Relaxed point defects in NiSi (Pnma)

Each is one defect in a periodic cell, named by the atoms that it adds and removes. Nearby atoms may have rearranged, and its site needn't be the most stable one. Unless it was free, the lattice is the bulk crystal's, which may come from another functional.

Mg in place of one Ni atom (MgNi31Si32), relaxed in r2SCAN:
64
Lattice="5.1044 -6.7077 5.5583 -5.1044 -6.7077 5.5583 -5.1044 -6.7077 -5.5583" pbc="T T T"
Si -4.2 -9.203 -2.302
Si -4.139 -5.869 -2.198
Ni -7.682 -10.892 -1.764
Ni -2.618 -10.853 -1.767
Ni -2.58 -7.567 -1.717
Ni -2.58 -4.172 -1.717
Ni -5.15 -10.906 -1.055
Ni -5.146 -7.547 -0.991
Si -1.793 -12.577 -0.623
Si -6.755 -12.577 -0.484
Si -6.719 -9.197 -0.485
Si -1.635 -9.242 -0.453
Si -1.643 -5.869 -0.467
Si -1.635 -2.496 -0.453
Si -3.463 -10.895 0.458
Si -3.449 -7.538 0.485
Mg 0.117 -12.577 0.899
Ni -5.073 -12.577 1.046
Ni -5.055 -9.235 1.045
Ni 0.039 -9.308 1.063
Ni 0.034 -5.869 1.055
Ni 0.039 -2.431 1.063
Ni -7.638 -12.577 1.694
Ni -2.497 -12.577 1.704
Ni -2.523 -9.22 1.737
Ni -2.495 -5.869 1.738
Si -6.027 -14.254 2.305
Si -6.027 -10.9 2.305
Si -0.893 -7.576 2.289
Si -0.893 -4.163 2.289
Si -0.973 -14.305 2.437
Si -0.973 -10.849 2.437
Si -4.208 -15.913 3.232
Si -4.218 -12.577 3.236
Si -4.208 -9.241 3.232
Si -4.184 -5.869 3.248
Si 0.897 -5.869 3.245
Si 0.905 -9.244 3.257
Ni -2.578 -7.555 3.794
Ni 2.487 -7.593 3.791
Ni -2.644 -14.233 3.868
Ni -2.644 -10.921 3.868
Ni -5.133 -17.59 4.477
Ni -5.157 -14.258 4.518
Ni -5.157 -10.896 4.518
Ni -5.133 -7.564 4.477
Ni -0.046 -7.54 4.503
Ni -0.041 -10.9 4.567
Si -1.659 -12.577 5.131
Si -1.615 -9.249 5.074
Si -3.327 -17.468 5.952
Si 1.656 -10.909 6.043
Si -3.327 -7.686 5.952
Si 1.641 -7.551 6.016
Si -3.502 -14.254 6.06
Si -3.502 -10.9 6.06
Ni 0.042 -12.577 6.618
Ni 0.05 -9.212 6.603
Ni -2.495 -15.889 7.307
Ni -2.52 -12.577 7.31
Ni -2.495 -9.265 7.307
Ni 2.581 -9.226 7.295
Si -0.894 -14.257 7.866
Si -0.894 -10.897 7.866

Mg in place of one Si atom (MgNi32Si31), relaxed in r2SCAN:
64
Lattice="5.1044 -6.7077 5.5583 -5.1044 -6.7077 5.5583 -5.1044 -6.7077 -5.5583" pbc="T T T"
Si -4.192 -9.206 -2.328
Mg -4.197 -5.869 -2.12
Ni -7.706 -10.938 -1.739
Ni -2.587 -10.896 -1.744
Ni -2.525 -7.668 -1.715
Ni -2.525 -4.07 -1.715
Ni -5.138 -10.886 -1.06
Ni -5.245 -7.737 -0.981
Si -6.718 -12.577 -0.467
Si -1.647 -12.577 -0.488
Si -1.668 -5.869 -0.548
Si -6.805 -9.295 -0.439
Si -1.608 -9.259 -0.445
Si -1.608 -2.479 -0.445
Si -3.482 -7.569 0.421
Si -3.451 -10.896 0.464
Ni -5.029 -12.577 1.045
Ni -0.004 -12.577 1.022
Ni 0.053 -9.202 1.046
Ni 0.017 -5.869 1.029
Ni 0.053 -2.536 1.046
Ni -5.07 -9.267 1.071
Ni -7.547 -12.577 1.693
Ni -2.501 -12.577 1.726
Ni -2.511 -9.215 1.732
Ni -2.527 -5.869 1.687
Si -0.915 -14.277 2.32
Si -6.001 -14.232 2.327
Si -6.001 -10.922 2.327
Si -0.915 -10.877 2.32
Si -0.921 -7.531 2.301
Si -0.921 -4.208 2.301
Si -4.194 -15.935 3.249
Si -4.194 -9.22 3.249
Si 0.913 -9.24 3.23
Si -4.202 -5.869 3.209
Si 0.912 -5.869 3.235
Si -4.162 -12.577 3.261
Ni -2.603 -14.276 3.839
Ni -2.603 -10.878 3.839
Ni 2.517 -7.55 3.814
Ni -2.602 -7.508 3.82
Ni -5.139 -17.622 4.493
Ni -5.122 -14.25 4.515
Ni -5.122 -10.905 4.515
Ni -0.034 -7.56 4.498
Ni -5.139 -7.532 4.493
Ni -0.14 -10.709 4.578
Si -1.612 -12.577 5.053
Si -1.701 -9.152 5.119
Si -3.453 -14.244 6.031
Si -3.453 -10.91 6.031
Si 1.623 -10.877 5.979
Si 1.653 -7.55 6.022
Si -3.496 -17.651 6.063
Si -3.496 -7.503 6.063
Ni 0.048 -12.577 6.565
Ni 0.035 -9.179 6.63
Ni -2.511 -15.94 7.285
Ni -2.502 -12.577 7.281
Ni -2.511 -9.214 7.285
Ni 2.594 -9.232 7.291
Si -0.903 -14.259 7.845
Si -0.903 -10.895 7.845
